Relaxed surfaces of Ba3LaO4 (C2/m)

Miller indices refer to the conventional cell with roughly a = 12.9 Å, b = 3.8 Å, c = 6.7 Å, beta = 100.7°. A slab's termination, or an adsorbate's site, needn't be the most stable one. Unless it was free, the lattice is the bulk crystal's, which may come from another functional.

A (100) slab (6 Ba, 2 La and 8 O atoms), relaxed in RPBE:
16
Lattice="3.8672 0 0 0 6.7911 0 0 0 28.5235" pbc="T T F"
Ba 0 4.134 8.055
O 1.934 5.089 9.484
O 0 2.589 10.003
Ba 0 0.102 10.767
La 1.934 3.407 11.229
O 1.934 1.211 12.47
O 0 4.481 12.595
Ba 1.934 5.746 14.197
Ba 0 2.238 14.326
O 1.934 3.504 15.928
O 0 6.773 16.053
La 0 4.578 17.294
Ba 1.934 1.092 17.756
O 1.934 5.396 18.52
O 0 2.895 19.04
Ba 1.934 3.851 20.468

A (100) slab with N added as an adsorbate (12 Ba, 4 La, 1 N and 16 O atoms), relaxed in RPBE with the first 22 atoms held:
33
Lattice="-7.7343 0 0 -3.8672 -6.7911 0 0 0 28.5235" pbc="T T F"
Ba -7.734 -2.657 6.805
Ba -3.867 -2.657 6.805
O -5.801 -1.702 8.234
O -1.934 -1.702 8.234
O -7.734 -4.202 8.753
O -3.867 -4.202 8.753
Ba -7.734 -6.689 9.517
Ba -3.867 -6.689 9.517
La -5.801 -3.384 9.979
La -1.934 -3.384 9.979
O -9.668 -5.58 11.22
O -5.801 -5.58 11.22
O -7.734 -2.31 11.345
O -3.867 -2.31 11.345
Ba -5.801 -1.045 12.947
Ba -1.934 -1.045 12.947
Ba -7.734 -4.553 13.076
Ba -3.867 -4.553 13.076
O -5.801 -3.287 14.678
O -1.934 -3.287 14.678
O -7.734 -0.018 14.803
O -3.867 -0.018 14.803
La -7.78 -2.21 16.273
La -3.822 -2.21 16.273
Ba -9.668 -5.732 16.606
Ba -5.801 -5.54 16.988
O -5.801 -1.426 17.326
O -1.934 -1.352 17.404
O -7.852 -4.066 17.575
O -3.749 -4.066 17.575
Ba -9.668 -3.687 19.423
N -9.668 -5.997 19.782
Ba -5.801 -1.394 19.807

A (100) slab with N added as an adsorbate (12 Ba, 4 La, 1 N and 16 O atoms), relaxed in RPBE with the first 22 atoms held:
33
Lattice="-7.7343 0 0 -3.8672 -6.7911 0 0 0 28.5235" pbc="T T F"
Ba -7.734 -2.657 6.805
Ba -3.867 -2.657 6.805
O -5.801 -1.702 8.234
O -1.934 -1.702 8.234
O -7.734 -4.202 8.753
O -3.867 -4.202 8.753
Ba -7.734 -6.689 9.517
Ba -3.867 -6.689 9.517
La -5.801 -3.384 9.979
La -1.934 -3.384 9.979
O -9.668 -5.58 11.22
O -5.801 -5.58 11.22
O -7.734 -2.31 11.345
O -3.867 -2.31 11.345
Ba -5.801 -1.045 12.947
Ba -1.934 -1.045 12.947
Ba -7.734 -4.553 13.076
Ba -3.867 -4.553 13.076
O -5.801 -3.287 14.678
O -1.934 -3.287 14.678
O -7.734 -0.018 14.803
O -3.867 -0.018 14.803
La -3.687 -2.152 16.232
Ba -5.873 -5.626 16.445
La -7.484 -2.08 16.363
O -4.073 -4.135 17.314
O -1.757 -1.312 17.422
O -5.569 -1.36 17.567
Ba -9.678 -5.386 17.901
O -7.531 -3.857 17.945
Ba -5.062 -3.266 19.425
Ba -8.839 -2.281 19.805
N -2.725 -3.862 20.043

A (100) slab (12 Ba, 4 La and 16 O atoms), relaxed in RPBE with the first 22 atoms held:
32
Lattice="-7.7343 0 0 -3.8672 -6.7911 0 0 0 28.5235" pbc="T T F"
Ba -7.734 -2.657 6.805
Ba -3.867 -2.657 6.805
O -5.801 -1.702 8.234
O -1.934 -1.702 8.234
O -7.734 -4.202 8.753
O -3.867 -4.202 8.753
Ba -7.734 -6.689 9.517
Ba -3.867 -6.689 9.517
La -5.801 -3.384 9.979
La -1.934 -3.384 9.979
O -9.668 -5.58 11.22
O -5.801 -5.58 11.22
O -7.734 -2.31 11.345
O -3.867 -2.31 11.345
Ba -5.801 -1.045 12.947
Ba -1.934 -1.045 12.947
Ba -7.734 -4.553 13.076
Ba -3.867 -4.553 13.076
O -5.801 -3.287 14.678
O -1.934 -3.287 14.678
O -7.734 -0.018 14.803
O -3.867 -0.018 14.803
La -7.749 -2.201 16.172
La -3.853 -2.201 16.172
Ba -9.668 -5.656 16.324
Ba -5.801 -5.568 16.992
O -1.934 -1.447 17.375
O -5.801 -1.308 17.437
O -7.893 -4.067 17.547
O -3.709 -4.067 17.547
Ba -1.934 -3.31 19.205
Ba -5.801 -1.414 19.783
